Relaxed structures: Cmmm Nb5B6(010) on Fm-3m Mg2Si(111)

5 cells of Nb5B6(010) on 3 of Mg2Si(111), with [10-1] along [10-1]; the film is strained by +3.0% and −3.0% in the plane and +0.3% along its normal. The learned potential PET-MAD placed the film on the substrate, for up to three pairs of terminations. DFT then relaxed up to 6 Å on each side of the interface, with the rest of the substrate held and the rest of the film rigid, and the same atoms of each slab alone.

The interface (60 B, 42 Mg, 50 Nb and 21 Si atoms), relaxed in r2SCAN+rVV10:
173
Lattice="4.4702 0 0 -2.2351 11.6139 0 0 0 60.48" pbc="T T F"
Mg 0 2.583 7.135
Mg 2.235 6.455 7.135
Mg 0 10.326 7.135
Si 0 0.001 7.813
Si 2.235 3.872 7.813
Si 0 7.744 7.813
Mg 2.236 1.291 8.804
Mg 0.001 5.162 8.804
Mg 2.236 9.034 8.804
Mg 0.001 0 10.583
Mg 2.236 3.872 10.583
Mg 0.001 7.743 10.583
Si 2.236 1.291 11.516
Si 0 5.162 11.516
Si 2.236 9.034 11.516
Mg 0 2.581 12.412
Mg 2.235 6.452 12.412
Mg 0 10.323 12.412
Mg 2.235 1.29 14.237
Mg 0 5.162 14.237
Mg 2.235 9.033 14.237
Si 0 2.581 15.15
Si 2.235 6.452 15.15
Si 0 10.323 15.15
Mg 0 0 16.062
Mg 2.235 3.871 16.062
Mg 0 7.743 16.062
Mg 0 2.581 17.887
Mg 2.235 6.452 17.887
Mg 0 10.323 17.887
Si 0 0 18.8
Si 2.235 3.871 18.8
Si 0 7.743 18.8
Mg 2.235 1.29 19.712
Mg 0 5.162 19.712
Mg 2.235 9.033 19.712
Mg 0 0 21.537
Mg 2.235 3.871 21.537
Mg 0 7.743 21.537
Si 2.235 1.29 22.449
Si 0 5.162 22.449
Si 2.235 9.033 22.449
Mg 0 2.581 23.362
Mg 2.235 6.452 23.362
Mg 0 10.323 23.362
Mg 2.235 1.29 25.187
Mg 0 5.162 25.187
Mg 2.235 9.033 25.187
Si 0.001 2.566 26.008
Si 2.238 6.507 26.121
Si 0.002 10.304 26.143
Mg 2.236 3.984 26.933
Mg 2.237 11.559 26.91
Mg 0.005 7.648 27.219
Mg 0.004 2.265 28.57
Mg 0.01 10.484 28.84
Si 2.244 3.615 29.492
Mg 2.247 8.787 29.584
Si 2.244 11.488 30.099
Mg 2.245 1.332 30.635
Mg 2.25 5.942 30.612
Mg 0.012 3.773 30.818
Si 0.019 8.059 31.005
Nb 0.013 10.446 32.375
Nb 0.005 1.148 32.515
Nb 2.251 3.559 32.538
Nb 2.249 8.173 32.528
Nb 0.023 5.929 32.609
B 2.247 1.201 33.228
B 0.016 3.527 33.268
B 2.255 5.871 33.291
B 0.017 8.204 33.323
B 2.25 10.47 33.271
B 1.145 0.031 34.157
B 3.37 2.366 34.183
B 1.136 4.694 34.218
B -1.113 7.032 34.236
B 1.127 9.354 34.192
Nb 3.375 0.043 35.095
Nb 1.139 2.365 35.106
Nb 3.369 4.694 35.129
Nb 1.128 7.032 35.137
Nb -1.103 9.35 35.122
B 1.135 0.048 35.997
B 3.371 2.366 36.004
B 1.133 4.692 36.021
B -1.103 7.026 36.027
B 1.132 9.351 36.013
B 2.252 1.209 36.971
B 0.018 3.529 36.979
B 2.253 5.856 36.992
B 0.016 8.185 36.989
B 2.252 10.51 36.973
Nb 0.017 1.213 37.728
Nb 2.252 3.535 37.728
Nb 0.017 5.858 37.728
Nb 2.252 8.181 37.728
Nb 0.017 10.504 37.728
Nb 2.251 1.213 39.551
Nb 0.016 3.535 39.551
Nb 2.251 5.858 39.551
Nb 0.016 8.181 39.551
Nb 2.251 10.504 39.551
B 0.017 1.212 40.301
B 2.252 3.535 40.301
B 0.017 5.857 40.301
B 2.252 8.18 40.301
B 0.017 10.503 40.301
B 3.37 0.052 41.344
B 1.134 2.375 41.344
B 3.369 4.697 41.344
B 1.134 7.02 41.344
B -1.101 9.343 41.344
Nb 1.134 0.051 42.094
Nb 3.369 2.374 42.094
Nb 1.134 4.696 42.094
Nb -1.101 7.019 42.094
Nb 1.134 9.342 42.094
Nb 3.369 0.051 43.917
Nb 1.134 2.373 43.917
Nb 3.369 4.696 43.917
Nb 1.134 7.019 43.917
Nb -1.101 9.342 43.917
B 1.134 0.05 44.661
B 3.369 2.373 44.661
B 1.134 4.696 44.661
B -1.102 7.019 44.661
B 1.134 9.341 44.661
B 2.252 1.212 45.626
B 0.017 3.534 45.626
B 2.252 5.857 45.626
B 0.017 8.18 45.626
B 2.252 10.503 45.626
Nb 0.018 1.212 46.527
Nb 2.253 3.534 46.527
Nb 0.018 5.857 46.527
Nb 2.253 8.18 46.527
Nb 0.018 10.503 46.527
B 2.252 1.212 47.428
B 0.017 3.535 47.428
B 2.252 5.857 47.428
B 0.017 8.18 47.428
B 2.252 10.503 47.428
B 1.134 0.051 48.394
B 3.369 2.374 48.394
B 1.134 4.697 48.394
B -1.101 7.02 48.394
B 1.134 9.342 48.394
Nb 3.37 0.052 49.13
Nb 1.135 2.375 49.13
Nb 3.37 4.698 49.13
Nb 1.135 7.021 49.13
Nb -1.1 9.343 49.13
Nb 1.136 0.048 50.949
Nb 3.371 2.371 50.949
Nb 1.136 4.694 50.949
Nb -1.099 7.017 50.949
Nb 1.136 9.339 50.949
B 3.37 0.05 51.701
B 1.135 2.373 51.701
B 3.37 4.695 51.701
B 1.135 7.018 51.701
B -1.1 9.341 51.701
B 0.016 1.205 52.702
B 2.251 3.528 52.702
B 0.016 5.85 52.702
B 2.251 8.173 52.702
B 0.016 10.496 52.702
Nb 2.251 1.208 53.439
Nb 0.015 3.53 53.439
Nb 2.251 5.853 53.439
Nb 0.015 8.176 53.439
Nb 2.251 10.499 53.439

The strained slab of Cmmm Nb5B6(010) alone (60 B and 50 Nb atoms), relaxed in r2SCAN+rVV10:
110
Lattice="4.4702 0 0 -2.2351 11.6139 0 0 0 34.56" pbc="T T F"
Nb 0.023 1.228 6.838
Nb 2.258 3.55 6.838
Nb 0.023 5.873 6.838
Nb 2.258 8.196 6.838
Nb 0.023 10.519 6.838
B 2.258 1.228 7.522
B 0.023 3.551 7.522
B 2.258 5.873 7.522
B 0.023 8.196 7.522
B 2.258 10.519 7.522
B 1.141 0.067 8.456
B 3.376 2.389 8.456
B 1.141 4.712 8.456
B -1.094 7.035 8.456
B 1.141 9.358 8.456
Nb 3.376 0.067 9.392
Nb 1.141 2.389 9.392
Nb 3.376 4.712 9.392
Nb 1.141 7.035 9.392
Nb -1.094 9.358 9.392
B 1.141 0.067 10.285
B 3.376 2.389 10.285
B 1.141 4.712 10.285
B -1.094 7.035 10.285
B 1.141 9.358 10.285
B 2.258 1.228 11.249
B 0.023 3.551 11.249
B 2.258 5.874 11.249
B 0.023 8.196 11.249
B 2.258 10.519 11.249
Nb 0.023 1.228 11.999
Nb 2.259 3.551 11.999
Nb 0.023 5.874 11.999
Nb 2.258 8.196 11.999
Nb 0.023 10.519 11.999
Nb 2.258 1.228 13.822
Nb 0.023 3.551 13.822
Nb 2.258 5.874 13.822
Nb 0.023 8.196 13.822
Nb 2.258 10.519 13.822
B 0.023 1.227 14.572
B 2.258 3.55 14.572
B 0.023 5.873 14.572
B 2.258 8.196 14.572
B 0.023 10.518 14.572
B 3.376 0.067 15.615
B 1.141 2.39 15.615
B 3.376 4.713 15.615
B 1.141 7.035 15.615
B -1.094 9.358 15.615
Nb 1.141 0.066 16.365
Nb 3.376 2.389 16.365
Nb 1.141 4.712 16.365
Nb -1.094 7.035 16.365
Nb 1.141 9.357 16.365
Nb 3.375 0.066 18.188
Nb 1.14 2.389 18.188
Nb 3.375 4.712 18.188
Nb 1.14 7.034 18.188
Nb -1.095 9.357 18.188
B 1.14 0.066 18.932
B 3.375 2.388 18.932
B 1.14 4.711 18.932
B -1.095 7.034 18.932
B 1.14 9.357 18.932
B 2.259 1.227 19.897
B 0.024 3.55 19.897
B 2.259 5.873 19.897
B 0.024 8.195 19.897
B 2.259 10.518 19.897
Nb 0.024 1.227 20.798
Nb 2.259 3.55 20.798
Nb 0.024 5.873 20.798
Nb 2.259 8.195 20.798
Nb 0.024 10.518 20.798
B 2.259 1.227 21.7
B 0.024 3.55 21.7
B 2.259 5.873 21.7
B 0.024 8.196 21.7
B 2.259 10.518 21.7
B 1.141 0.067 22.665
B 3.376 2.389 22.665
B 1.141 4.712 22.665
B -1.094 7.035 22.665
B 1.141 9.358 22.665
Nb 3.377 0.068 23.401
Nb 1.142 2.39 23.401
Nb 3.377 4.713 23.401
Nb 1.142 7.036 23.401
Nb -1.093 9.359 23.401
Nb 1.143 0.064 25.221
Nb 3.378 2.387 25.221
Nb 1.143 4.709 25.221
Nb -1.093 7.032 25.221
Nb 1.143 9.355 25.221
B 3.377 0.065 25.972
B 1.142 2.388 25.972
B 3.377 4.711 25.972
B 1.142 7.034 25.972
B -1.093 9.356 25.972
B 0.023 1.22 26.973
B 2.258 3.543 26.973
B 0.023 5.866 26.973
B 2.258 8.189 26.973
B 0.023 10.511 26.973
Nb 2.257 1.223 27.71
Nb 0.022 3.546 27.71
Nb 2.257 5.869 27.71
Nb 0.022 8.191 27.71
Nb 2.257 10.514 27.71

The interface (60 B, 42 Mg, 50 Nb and 21 Si atoms), relaxed in r2SCAN+rVV10:
173
Lattice="4.4702 0 0 -2.2351 11.6139 0 0 0 60.48" pbc="T T F"
Mg 0 2.583 7.188
Mg 2.235 6.455 7.188
Mg 0 10.326 7.188
Si 0 0.001 7.866
Si 2.235 3.872 7.866
Si 0 7.744 7.866
Mg 2.236 1.291 8.857
Mg 0.001 5.162 8.857
Mg 2.236 9.034 8.857
Mg 0.001 0 10.636
Mg 2.236 3.872 10.636
Mg 0.001 7.743 10.636
Si 2.236 1.291 11.569
Si 0 5.162 11.569
Si 2.236 9.034 11.569
Mg 0 2.581 12.465
Mg 2.235 6.452 12.465
Mg 0 10.323 12.465
Mg 2.235 1.29 14.29
Mg 0 5.162 14.29
Mg 2.235 9.033 14.29
Si 0 2.581 15.203
Si 2.235 6.452 15.203
Si 0 10.323 15.203
Mg 0 0 16.115
Mg 2.235 3.871 16.115
Mg 0 7.743 16.115
Mg 0 2.581 17.94
Mg 2.235 6.452 17.94
Mg 0 10.323 17.94
Si 0 0 18.853
Si 2.235 3.871 18.853
Si 0 7.743 18.853
Mg 2.235 1.29 19.765
Mg 0 5.162 19.765
Mg 2.235 9.033 19.765
Mg 0 0 21.59
Mg 2.235 3.871 21.59
Mg 0 7.743 21.59
Si 2.235 1.29 22.502
Si 0 5.162 22.502
Si 2.235 9.033 22.502
Mg 0 2.581 23.415
Mg 2.235 6.452 23.415
Mg 0 10.323 23.415
Mg 2.235 1.29 25.24
Mg 0 5.162 25.24
Mg 2.235 9.033 25.24
Si 2.321 6.432 26.107
Si -0.094 10.337 26.13
Si 0.018 2.593 26.213
Mg 4.259 0.056 27.096
Mg 0.191 7.751 27.052
Mg 2.248 3.848 27.179
Mg 2.729 6.364 28.729
Mg -0.622 10.178 28.75
Mg 0.006 2.561 28.992
Si 1.674 11.354 29.897
Mg 1.325 8.69 29.964
Si 2.545 3.841 30.065
Mg 0.645 5.486 30.42
Mg 1.633 0.926 30.555
Si -1.032 7.614 31.146
Nb 3.559 0.659 32.438
Nb 1.235 3.057 32.382
Nb -1.029 9.943 32.387
Nb 3.304 5.292 32.456
Nb 1.186 7.608 32.528
B 1.289 0.678 33.186
B 1.131 5.313 33.25
B 1.21 9.947 33.244
B 3.453 2.978 33.254
B -1.048 7.628 33.321
B 2.341 1.836 34.163
B 0.068 4.147 34.199
B -2.112 11.121 34.192
B 2.306 6.457 34.274
B 0.088 8.813 34.251
Nb 0.111 1.825 34.972
Nb 2.309 4.146 34.995
Nb 0.078 6.463 35.024
Nb 2.326 8.808 35.01
Nb 0.109 11.132 34.977
Nb 2.333 1.831 36.832
Nb 0.087 4.15 36.84
Nb 2.323 6.477 36.841
Nb 0.091 8.801 36.838
Nb -2.14 11.126 36.83
B 0.091 1.831 37.575
B 2.326 4.154 37.575
B 0.091 6.476 37.575
B 2.326 8.799 37.575
B 0.091 11.122 37.575
B 3.445 0.669 38.54
B 1.21 2.992 38.54
B 3.445 5.315 38.54
B 1.21 7.638 38.54
B -1.025 9.961 38.54
Nb 1.21 0.669 39.441
Nb 3.446 2.992 39.441
Nb 1.211 5.315 39.441
Nb -1.025 7.638 39.441
Nb 1.21 9.961 39.441
B 3.445 0.67 40.343
B 1.21 2.992 40.343
B 3.445 5.315 40.343
B 1.21 7.638 40.343
B -1.025 9.961 40.343
B 0.092 1.832 41.308
B 2.327 4.155 41.308
B 0.092 6.477 41.308
B 2.327 8.8 41.308
B 0.092 11.123 41.308
Nb 2.327 1.832 42.052
Nb 0.092 4.155 42.052
Nb 2.327 6.477 42.052
Nb 0.092 8.8 42.052
Nb 2.327 11.123 42.052
Nb 0.091 1.832 43.875
Nb 2.326 4.155 43.875
Nb 0.091 6.477 43.875
Nb 2.326 8.8 43.875
Nb 0.091 11.123 43.875
B 2.327 1.831 44.625
B 0.092 4.154 44.625
B 2.327 6.477 44.625
B 0.092 8.799 44.625
B 2.327 11.122 44.625
B 1.21 0.671 45.668
B 3.445 2.994 45.668
B 1.21 5.316 45.668
B -1.026 7.639 45.668
B 1.21 9.962 45.668
Nb 3.444 0.67 46.418
Nb 1.209 2.993 46.418
Nb 3.444 5.316 46.418
Nb 1.209 7.638 46.418
Nb -1.026 9.961 46.418
Nb 1.209 0.67 48.241
Nb 3.444 2.993 48.241
Nb 1.209 5.315 48.241
Nb -1.026 7.638 48.241
Nb 1.209 9.961 48.241
B 3.443 0.669 48.982
B 1.208 2.992 48.982
B 3.443 5.315 48.982
B 1.208 7.637 48.982
B -1.027 9.96 48.982
B 0.09 1.83 49.939
B 2.325 4.152 49.939
B 0.09 6.475 49.939
B 2.325 8.798 49.939
B 0.09 11.121 49.939
Nb 2.326 1.828 50.838
Nb 0.091 4.151 50.838
Nb 2.326 6.474 50.838
Nb 0.091 8.797 50.838
Nb 2.326 11.119 50.838
B 0.09 1.829 51.735
B 2.325 4.152 51.735
B 0.09 6.474 51.735
B 2.325 8.797 51.735
B 0.09 11.12 51.735
B 3.442 0.664 52.688
B 1.207 2.987 52.688
B 3.442 5.31 52.688
B 1.207 7.632 52.688
B -1.028 9.955 52.688
Nb 1.207 0.666 53.39
Nb 3.442 2.989 53.39
Nb 1.207 5.312 53.39
Nb -1.028 7.635 53.39
Nb 1.207 9.957 53.39

The strained slab of Cmmm Nb5B6(010) alone (60 B and 50 Nb atoms), relaxed in r2SCAN+rVV10:
110
Lattice="4.4702 0 0 -2.2351 11.6139 0 0 0 34.56" pbc="T T F"
Nb 3.461 0.664 6.815
Nb 1.226 2.987 6.815
Nb -1.009 5.31 6.815
Nb 1.226 7.633 6.815
Nb -1.009 9.956 6.815
B 1.226 0.664 7.54
B 3.461 2.987 7.54
B 1.226 5.31 7.54
B -1.009 7.633 7.54
B 1.226 9.956 7.54
B 2.343 1.826 8.519
B 0.108 4.149 8.519
B 2.343 6.472 8.519
B 0.108 8.794 8.519
B -2.127 11.117 8.519
Nb 0.108 1.826 9.302
Nb 2.343 4.149 9.302
Nb 0.108 6.472 9.302
Nb 2.343 8.794 9.302
Nb 0.108 11.117 9.302
Nb 2.344 1.826 11.164
Nb 0.108 4.149 11.164
Nb 2.344 6.472 11.164
Nb 0.108 8.794 11.164
Nb -2.127 11.117 11.164
B 0.108 1.826 11.895
B 2.343 4.149 11.895
B 0.108 6.472 11.895
B 2.343 8.794 11.895
B 0.108 11.117 11.895
B 3.462 0.665 12.861
B 1.227 2.987 12.861
B -1.008 5.31 12.861
B 1.227 7.633 12.861
B -1.008 9.956 12.861
Nb 1.227 0.665 13.761
Nb 3.462 2.988 13.761
Nb 1.227 5.31 13.761
Nb -1.008 7.633 13.761
Nb 1.227 9.956 13.761
B 3.462 0.665 14.663
B 1.227 2.988 14.663
B -1.009 5.311 14.663
B 1.226 7.633 14.663
B -1.009 9.956 14.663
B 0.109 1.827 15.628
B 2.344 4.15 15.628
B 0.109 6.473 15.628
B 2.344 8.796 15.628
B 0.109 11.118 15.628
Nb 2.344 1.827 16.372
Nb 0.109 4.15 16.372
Nb 2.344 6.473 16.372
Nb 0.109 8.796 16.372
Nb -2.126 11.118 16.372
Nb 0.108 1.827 18.195
Nb 2.343 4.15 18.195
Nb 0.108 6.473 18.195
Nb 2.343 8.796 18.195
Nb 0.108 11.118 18.195
B 2.344 1.826 18.945
B 0.109 4.149 18.945
B 2.344 6.472 18.945
B 0.109 8.795 18.945
B -2.127 11.117 18.945
B 1.226 0.666 19.988
B 3.461 2.989 19.988
B 1.226 5.312 19.988
B -1.009 7.635 19.988
B 1.226 9.957 19.988
Nb 3.461 0.665 20.738
Nb 1.226 2.988 20.738
Nb -1.009 5.311 20.738
Nb 1.226 7.634 20.738
Nb -1.009 9.956 20.738
Nb 1.226 0.665 22.561
Nb 3.461 2.988 22.561
Nb 1.226 5.311 22.561
Nb -1.01 7.633 22.561
Nb 1.226 9.956 22.561
B 3.46 0.664 23.302
B 1.224 2.987 23.302
B -1.011 5.31 23.302
B 1.224 7.633 23.302
B -1.011 9.955 23.302
B 0.107 1.825 24.259
B 2.342 4.148 24.259
B 0.107 6.471 24.259
B 2.342 8.793 24.259
B 0.107 11.116 24.259
Nb 2.343 1.824 25.158
Nb 0.107 4.146 25.158
Nb 2.342 6.469 25.158
Nb 0.107 8.792 25.158
Nb -2.128 11.115 25.158
B 0.107 1.824 26.055
B 2.342 4.147 26.055
B 0.107 6.47 26.055
B 2.342 8.793 26.055
B 0.107 11.115 26.055
B 3.459 0.659 27.008
B 1.224 2.982 27.008
B -1.012 5.305 27.008
B 1.224 7.628 27.008
B -1.012 9.95 27.008
Nb 1.224 0.662 27.71
Nb 3.459 2.985 27.71
Nb 1.224 5.307 27.71
Nb -1.011 7.63 27.71
Nb 1.224 9.953 27.71
